Relaxed structures from a DFT study of these cases:
- the reaction Al* + F* + Hacnac(g) → Al(acnac)* + HF(g) (acnac = 4-iminopent-2-en-2-olate) at a top Al atom (originally bonded to 3 O and 3 F) on fluorinated α-Al2O3(0001), with 15.3 F per nm²
- the reaction Al(acnac)* + 2 F* → Al vacancy + AlF2(acnac)(g) (acnac = 4-iminopent-2-en-2-olate) at a top Al atom (originally bonded to 3 O and 3 F) on fluorinated α-Al2O3(0001), with 15.3 F per nm²
- the reaction Al* + 3 F* → Al vacancy + AlF3(g) at a top Al atom (originally bonded to 3 O and 3 F) on fluorinated α-Al2O3(0001), with 15.3 F per nm²
- the reaction Al* + 3 F* + Hacnac(g) → Al vacancy + AlF2(acnac)(g) + HF(g) (acnac = 4-iminopent-2-en-2-olate) at a top Al atom (originally bonded to 3 O and 3 F) on fluorinated α-Al2O3(0001), with 15.3 F per nm²
- a top Al atom (originally bonded to 3 O and 3 F) carrying 1 acnac (the surface has 1 F fewer; acnac = 4-iminopent-2-en-2-olate) on fluorinated α-Al2O3(0001), with 15.3 F per nm²

They can include metastable forms and reference structures, such as a clean host or a free molecule. Learned potentials proposed many of the starting structures, and made any amorphous part.

A slab (Al42C5F41H8NO43), relaxed in r2SCAN+rVV10 with the first 28 atoms held:
140
Lattice="12.5758 0 0 -6.2879 10.891 0 0 0 25" pbc="T T F"
F 10.91 0.639 6
F 1.387 1.123 6.001
F 3.873 1.349 6.001
F 6.419 2.195 6.001
F 9.472 2.679 6
F -0.618 2.905 6
F 1.928 3.751 6
F 4.981 4.235 6
F 7.466 4.461 6
F -2.563 5.307 6
F 0.489 5.791 6
F 2.975 6.017 6
F 5.521 6.863 6
F -4.002 7.347 6
F -1.516 7.573 6
F 1.03 8.419 6.001
F 4.082 8.903 6
F 6.568 9.129 6
F -3.462 9.975 6
F -0.409 10.459 6
F 2.077 10.684 6
Al 5.391 1.038 6.824
Al 0.899 2.593 6.824
Al 8.984 4.149 6.824
Al 4.492 5.705 6.824
Al 0.001 7.261 6.824
Al -4.491 8.817 6.824
Al 3.594 10.373 6.824
Al 6.285 3.632 7.146
Al 1.802 5.186 7.147
Al -2.696 6.744 7.146
Al 0.898 9.854 7.147
Al 2.674 0.511 7.164
Al 10.799 2.055 7.159
Al 5.397 8.323 7.166
O 9.575 0.936 8.044
O 2.307 2.13 8.047
O 6.986 7.827 8.035
O 4.28 0.077 8.074
O 6.768 0.554 8.066
O -0.198 1.634 8.084
O 5.119 2.482 8.07
O 7.861 3.197 8.063
O 10.368 3.666 8.071
O 0.632 4.048 8.061
O 3.385 4.75 8.069
O 5.878 5.219 8.071
O 8.71 5.587 8.073
O -1.111 6.295 8.072
O 1.388 6.778 8.073
O 4.217 7.148 8.073
O -3.092 8.322 8.066
O -0.278 8.698 8.071
O 2.468 9.412 8.065
O 4.97 9.902 8.086
O -4.762 10.252 8.087
Al 8.067 1.558 8.855
Al 3.6 3.116 8.87
Al -0.887 4.657 8.851
Al 7.181 6.229 8.872
Al 2.7 7.789 8.871
Al -1.803 9.333 8.873
Al -6.276 10.885 9.131
Al 5.381 1.033 9.427
Al 0.925 2.563 9.4
Al 8.963 4.173 9.404
Al 4.499 5.708 9.423
Al 0.004 7.257 9.427
Al -4.502 8.812 9.407
Al 3.604 10.387 9.404
O 8.351 0.116 10.24
O 11.13 0.52 10.203
O 1.155 1.012 10.244
O 3.869 1.666 10.249
O 9.152 2.541 10.216
O -0.606 3.213 10.221
O 2.211 3.602 10.242
O 5.8 6.708 10.248
O 8.311 7.171 10.246
O 3.797 8.756 10.242
O 6.582 9.37 10.184
O -3.178 9.796 10.245
O -0.679 10.291 10.247
O 6.685 2.035 10.255
O 4.706 4.075 10.252
O 7.457 4.783 10.251
O -2.29 5.121 10.269
O 0.218 5.621 10.259
O 2.984 6.337 10.252
O -1.51 7.873 10.264
O 1.309 8.253 10.254
Al 10.728 2.046 10.938
Al 2.626 0.499 11.101
Al 1.819 5.184 11.146
Al 5.423 8.38 11.08
Al 6.287 3.635 11.162
Al -2.695 6.732 11.168
Al 0.904 9.848 11.156
Al -0.887 4.638 11.443
Al 8.086 1.546 11.462
Al 3.59 3.084 11.463
Al 7.172 6.25 11.467
Al 2.72 7.781 11.468
Al -1.797 9.342 11.467
F 7.089 0.396 12.337
F 9.661 1.251 12.262
F 2.541 1.931 12.327
F 5.103 2.804 12.326
F 7.612 3.011 12.322
F -1.758 3.334 12.302
F 0.623 4.324 12.324
F 3.099 4.545 12.33
F 6.171 5.078 12.327
F 8.68 5.926 12.333
F 1.7 6.61 12.324
F 4.246 7.521 12.302
F 6.703 7.741 12.32
F -2.795 8.167 12.337
F -0.284 9.037 12.325
F 2.211 9.236 12.326
F -2.297 10.814 12.291
F -1.406 6.054 12.352
F 5.225 9.791 12.374
F -4.669 10.411 12.427
H 0.279 2.188 13.208
Al 6.458 10.521 13.282
N -0.06 1.397 13.747
H -0.16 3.824 14.654
H -1.865 3.433 14.847
C -0.604 1.741 14.907
O 6.349 9.793 14.866
C -0.857 3.183 15.193
C 11.627 0.786 15.888
C 5.707 10.345 15.86
H -0.803 3.389 16.26
H 4.791 8.609 16.633
H 11.124 1.147 16.773
C 5.422 9.425 16.994
H 6.355 8.972 17.336
H 4.929 9.929 17.821

A slab (Al42C5F41H8NO43), relaxed in r2SCAN+rVV10 with the first 28 atoms held:
140
Lattice="12.5758 0 0 -6.2879 10.891 0 0 0 25" pbc="T T F"
F 10.91 0.639 6
F 1.387 1.123 6.001
F 3.873 1.349 6.001
F 6.419 2.195 6.001
F 9.472 2.679 6
F -0.618 2.905 6
F 1.928 3.751 6
F 4.981 4.235 6
F 7.466 4.461 6
F -2.563 5.307 6
F 0.489 5.791 6
F 2.975 6.017 6
F 5.521 6.863 6
F -4.002 7.347 6
F -1.516 7.573 6
F 1.03 8.419 6.001
F 4.082 8.903 6
F 6.568 9.129 6
F -3.462 9.975 6
F -0.409 10.459 6
F 2.077 10.684 6
Al 5.391 1.038 6.824
Al 0.899 2.593 6.824
Al 8.984 4.149 6.824
Al 4.492 5.705 6.824
Al 0.001 7.261 6.824
Al -4.491 8.817 6.824
Al 3.594 10.373 6.824
Al 6.286 3.631 7.146
Al 1.801 5.184 7.146
Al -2.695 6.744 7.146
Al 0.898 9.854 7.147
Al 2.674 0.512 7.164
Al 10.799 2.056 7.16
Al 5.397 8.323 7.165
O 9.576 0.935 8.045
O 2.308 2.132 8.042
O 6.986 7.826 8.037
O 4.281 0.078 8.073
O 6.769 0.554 8.067
O -0.2 1.635 8.083
O 5.121 2.482 8.07
O 7.863 3.197 8.065
O 10.368 3.667 8.072
O 0.632 4.048 8.061
O 3.386 4.749 8.068
O 5.878 5.218 8.071
O 8.711 5.587 8.073
O -1.112 6.295 8.073
O 1.387 6.778 8.071
O 4.218 7.148 8.073
O -3.093 8.321 8.066
O -0.279 8.699 8.071
O 2.467 9.412 8.063
O 4.971 9.901 8.087
O -4.763 10.249 8.086
Al 8.07 1.558 8.859
Al 3.599 3.113 8.871
Al -0.887 4.658 8.858
Al 7.183 6.226 8.867
Al 2.697 7.789 8.866
Al -1.804 9.334 8.872
Al -6.275 10.888 9.13
Al 5.384 1.034 9.425
Al 0.923 2.567 9.4
Al 8.968 4.167 9.407
Al 4.495 5.703 9.421
Al 0.001 7.257 9.426
Al -4.501 8.814 9.406
Al 3.605 10.391 9.404
O 8.352 0.115 10.24
O 11.132 0.516 10.212
O 1.16 1.012 10.223
O 3.873 1.669 10.247
O 9.161 2.537 10.222
O -0.606 3.215 10.223
O 2.214 3.603 10.24
O 2.979 6.335 10.247
O 5.801 6.704 10.25
O 3.79 8.752 10.235
O 6.579 9.365 10.188
O -3.178 9.799 10.243
O -0.68 10.293 10.247
O 6.689 2.035 10.255
O 4.709 4.076 10.253
O 7.46 4.783 10.253
O -2.291 5.121 10.274
O 0.215 5.623 10.256
O 8.311 7.173 10.251
O -1.512 7.875 10.265
O 1.305 8.254 10.253
Al 10.742 2.042 10.962
Al 2.624 0.512 11.094
Al 1.815 5.182 11.148
Al 5.407 8.363 11.052
Al 6.287 3.632 11.162
Al -2.69 6.73 11.167
Al 0.902 9.85 11.154
Al 8.092 1.546 11.463
Al 3.587 3.086 11.465
Al -0.882 4.631 11.453
Al 7.177 6.247 11.461
Al 2.712 7.777 11.462
Al -1.8 9.346 11.464
F 7.091 0.396 12.337
F 9.66 1.245 12.269
F 2.549 1.93 12.325
F 5.104 2.808 12.328
F 7.611 3.011 12.323
F -1.759 3.334 12.31
F 0.631 4.347 12.322
F 3.105 4.551 12.328
F 6.175 5.082 12.331
F 8.678 5.935 12.343
F 1.698 6.615 12.325
F 4.242 7.494 12.287
F 6.702 7.742 12.338
F -2.798 8.171 12.339
F -0.287 9.04 12.326
F 2.21 9.232 12.324
F -2.303 10.81 12.296
F -1.408 6.057 12.352
F 5.18 9.741 12.369
F -4.686 10.436 12.381
Al 6.461 10.376 13.263
O -0.24 1.106 13.778
H 0.18 3.572 14.562
H -1.514 3.189 14.75
N 6.7 9.571 14.893
C -0.214 1.548 15.001
H 6.915 8.587 15
C -0.523 2.989 15.162
C 6.649 10.252 16.032
C 0.075 0.736 16.091
H -0.478 3.302 16.202
H 0.066 1.197 17.067
H -4.609 9.18 17.309
C 6.925 9.508 17.3
H 6.302 8.613 17.351
H -5.832 10.12 18.179

A slab (Al42C5F41H8NO43), relaxed in r2SCAN+rVV10 with the first 28 atoms held:
140
Lattice="12.5758 0 0 -6.2879 10.891 0 0 0 25" pbc="T T F"
F 10.91 0.639 6
F 1.387 1.123 6.001
F 3.873 1.349 6.001
F 6.419 2.195 6.001
F 9.472 2.679 6
F -0.618 2.905 6
F 1.928 3.751 6
F 4.981 4.235 6
F 7.466 4.461 6
F -2.563 5.307 6
F 0.489 5.791 6
F 2.975 6.017 6
F 5.521 6.863 6
F -4.002 7.347 6
F -1.516 7.573 6
F 1.03 8.419 6.001
F 4.082 8.903 6
F 6.568 9.129 6
F -3.462 9.975 6
F -0.409 10.459 6
F 2.077 10.684 6
Al 5.391 1.038 6.824
Al 0.899 2.593 6.824
Al 8.984 4.149 6.824
Al 4.492 5.705 6.824
Al 0.001 7.261 6.824
Al -4.491 8.817 6.824
Al 3.594 10.373 6.824
Al 6.291 3.633 7.146
Al 1.798 5.187 7.147
Al -2.697 6.74 7.146
Al 0.901 9.854 7.146
Al 2.67 0.511 7.16
Al 10.798 2.057 7.165
Al 5.395 8.321 7.164
O 9.573 0.929 8.037
O 2.311 2.131 8.045
O 6.981 7.827 8.042
O 4.281 0.079 8.073
O 6.772 0.554 8.074
O -0.198 1.637 8.087
O 5.126 2.484 8.066
O 7.869 3.192 8.071
O 10.37 3.665 8.073
O 0.631 4.049 8.063
O 3.384 4.753 8.067
O 5.878 5.216 8.07
O 8.709 5.585 8.068
O -1.11 6.301 8.071
O 1.386 6.784 8.071
O 4.216 7.146 8.073
O -3.097 8.321 8.061
O -0.279 8.707 8.073
O 2.466 9.41 8.066
O 4.97 9.892 8.086
O -4.771 10.247 8.083
Al 8.089 1.558 8.867
Al 3.603 3.124 8.859
Al -0.89 4.662 8.867
Al 7.185 6.219 8.87
Al 2.699 7.787 8.872
Al -1.81 9.331 8.859
Al 6.28 10.882 9.13
Al 5.413 1.041 9.407
Al 0.91 2.574 9.404
Al 8.98 4.148 9.42
Al 4.492 5.712 9.425
Al -0.003 7.262 9.426
Al -4.525 8.809 9.4
Al 3.597 10.383 9.406
O 11.11 0.512 10.189
O 1.17 0.993 10.212
O 3.906 1.69 10.223
O 9.194 2.516 10.249
O -0.603 3.234 10.235
O 2.212 3.601 10.241
O -2.29 5.144 10.246
O 2.967 6.334 10.247
O 5.798 6.703 10.246
O 8.302 7.173 10.24
O 3.788 8.745 10.243
O 6.585 9.381 10.222
O -3.2 9.809 10.224
O 8.345 0.108 10.251
O 6.7 2.04 10.253
O 4.707 4.082 10.255
O 7.464 4.776 10.253
O 0.209 5.635 10.253
O -1.525 7.895 10.256
O 1.289 8.264 10.265
O -0.707 10.315 10.275
Al 2.686 0.568 10.963
Al 10.827 2.028 11.051
Al -2.706 6.729 11.147
Al 5.42 8.364 11.094
Al 6.291 3.631 11.162
Al 1.792 5.185 11.155
Al 0.886 9.856 11.167
Al 8.109 1.553 11.461
Al 3.582 3.11 11.464
Al -0.908 4.654 11.462
Al 7.168 6.242 11.465
Al 2.707 7.777 11.464
Al -1.836 9.341 11.454
F 7.091 0.409 12.344
F 9.643 1.216 12.336
F 2.537 1.903 12.269
F 5.091 2.795 12.323
F 7.603 3.003 12.331
F -1.919 3.471 12.287
F 0.603 4.359 12.324
F 3.086 4.552 12.337
F 6.168 5.067 12.328
F 8.678 5.927 12.328
F -1.408 6.113 12.325
F 1.686 6.62 12.326
F 4.227 7.481 12.295
F 6.686 7.719 12.325
F -2.838 8.17 12.321
F 2.188 9.229 12.34
F -2.524 10.745 12.314
F -0.442 1.536 12.373
F -0.338 9.083 12.353
F 5.092 9.733 12.38
Al 12.033 0.112 13.268
O -5.226 10.539 13.79
H -3.369 8.839 14.551
H -2.797 10.475 14.764
N 11.208 0.298 14.896
H 10.256 0.625 15.003
C -4.879 10.234 15.005
C -3.493 9.735 15.165
C 5.514 10.836 16.031
C -5.74 10.364 16.089
H -3.254 9.514 16.201
H -5.356 10.089 17.06
H 3.845 10.3 17.236
C 11.009 0.058 17.294
H 10.649 1.082 17.415
H 5.306 10.674 18.167

A slab (Al42C5F41H8NO43), relaxed in r2SCAN+rVV10 with the first 28 atoms held:
140
Lattice="12.5758 0 0 -6.2879 10.891 0 0 0 25" pbc="T T F"
F 10.91 0.639 6
F 1.387 1.123 6.001
F 3.873 1.349 6.001
F 6.419 2.195 6.001
F 9.472 2.679 6
F -0.618 2.905 6
F 1.928 3.751 6
F 4.981 4.235 6
F 7.466 4.461 6
F -2.563 5.307 6
F 0.489 5.791 6
F 2.975 6.017 6
F 5.521 6.863 6
F -4.002 7.347 6
F -1.516 7.573 6
F 1.03 8.419 6.001
F 4.082 8.903 6
F 6.568 9.129 6
F -3.462 9.975 6
F -0.409 10.459 6
F 2.077 10.684 6
Al 5.391 1.038 6.824
Al 0.899 2.593 6.824
Al 8.984 4.149 6.824
Al 4.492 5.705 6.824
Al 0.001 7.261 6.824
Al -4.491 8.817 6.824
Al 3.594 10.373 6.824
Al 2.693 0.517 7.156
Al 10.783 2.073 7.153
Al 6.289 3.632 7.151
Al 1.798 5.185 7.15
Al -2.695 6.744 7.152
Al 5.391 8.301 7.157
Al 0.898 9.852 7.151
O 4.281 0.076 8.065
O 6.781 0.555 8.064
O 9.608 0.922 8.066
O -0.214 1.629 8.072
O 2.287 2.112 8.064
O 5.116 2.481 8.065
O 7.872 3.187 8.063
O 10.37 3.668 8.062
O 0.623 4.036 8.061
O 3.384 4.744 8.063
O 5.88 5.226 8.066
O 8.704 5.591 8.064
O -1.11 6.299 8.062
O 1.387 6.779 8.061
O 4.216 7.15 8.068
O 6.971 7.86 8.069
O -3.105 8.335 8.064
O -0.276 8.704 8.063
O 2.486 9.409 8.068
O 4.982 9.892 8.079
O -4.772 10.258 8.075
Al 0.003 0 8.916
Al 8.088 1.555 8.872
Al 3.595 3.114 8.877
Al -0.897 4.668 8.873
Al 7.185 6.231 8.878
Al 2.694 7.775 8.876
Al -1.8 9.332 8.881
Al 5.389 1.036 9.422
Al 0.901 2.59 9.422
Al 8.983 4.152 9.418
Al 4.499 5.712 9.43
Al -0.001 7.26 9.419
Al -4.502 8.823 9.438
Al 3.602 10.363 9.424
O 8.367 0.107 10.244
O 1.113 0.965 10.244
O 3.874 1.675 10.236
O 6.698 2.034 10.24
O 9.197 2.516 10.233
O -0.624 3.235 10.224
O 2.206 3.594 10.236
O 4.708 4.076 10.242
O 7.462 4.773 10.237
O -2.287 5.154 10.232
O 0.212 5.628 10.234
O 2.961 6.328 10.227
O 8.298 7.181 10.236
O -1.515 7.894 10.232
O 1.308 8.258 10.235
O -3.18 9.819 10.239
O -0.68 10.296 10.237
O 11.183 0.474 10.27
O 5.8 6.71 10.254
O 3.808 8.74 10.27
O 6.561 9.451 10.283
Al 10.79 2.091 11.14
Al 0.894 9.848 11.148
Al 2.705 0.526 11.162
Al 6.288 3.627 11.159
Al 1.79 5.176 11.153
Al -2.691 6.744 11.151
Al 5.388 8.31 11.244
Al 0.016 0.012 11.545
Al 8.082 1.557 11.46
Al 3.597 3.117 11.472
Al -0.901 4.674 11.466
Al 7.192 6.209 11.459
Al 2.69 7.748 11.461
Al -1.799 9.337 11.48
F 7.079 0.391 12.314
F 9.604 1.255 12.301
F -0.452 1.56 12.284
F 2.574 1.969 12.309
F 5.112 2.8 12.309
F 7.602 3.018 12.309
F -1.947 3.528 12.293
F 0.61 4.345 12.301
F 3.104 4.584 12.305
F 6.169 5.06 12.315
F 8.707 5.897 12.298
F -1.38 6.138 12.304
F 1.643 6.614 12.298
F 4.18 7.365 12.309
F 6.716 7.659 12.327
F -2.82 8.167 12.285
F -0.276 9.019 12.303
F 2.205 9.221 12.309
F -4.731 10.605 12.312
F -2.256 10.819 12.296
H 4.257 10.171 12.391
N 5.178 9.785 12.583
C 5.189 9.689 14.026
H 3.068 10.068 14.241
O -4.171 9.012 14.448
H 10.386 0.58 14.481
H 6.616 6.393 14.68
C 7.39 8.411 14.718
C 4.021 10.396 14.659
C 6.067 9.084 14.835
H 8.385 6.527 14.963
C 7.41 6.967 15.161
H 4.003 10.23 15.733
H 5.767 9.103 15.881
H 7.212 6.93 16.237

A molecule (AlC5F2H8NO), relaxed in r2SCAN+rVV10:
18
AlC5F2H8NO
Al -0.778 1.809 -1.24
F -1.998 2.788 -0.704
F -0.233 2.155 -2.762
O 0.561 1.736 -0.07
C 0.979 0.71 0.597
C 2.134 0.977 1.502
C 0.417 -0.552 0.501
C -0.676 -0.882 -0.325
C -1.197 -2.286 -0.278
N -1.273 -0.002 -1.107
H 1.854 1.748 2.222
H 2.461 0.086 2.032
H 2.962 1.38 0.916
H 0.844 -1.342 1.101
H -1.902 -2.378 0.552
H -1.721 -2.548 -1.196
H -0.394 -3 -0.106
H -2.04 -0.397 -1.636
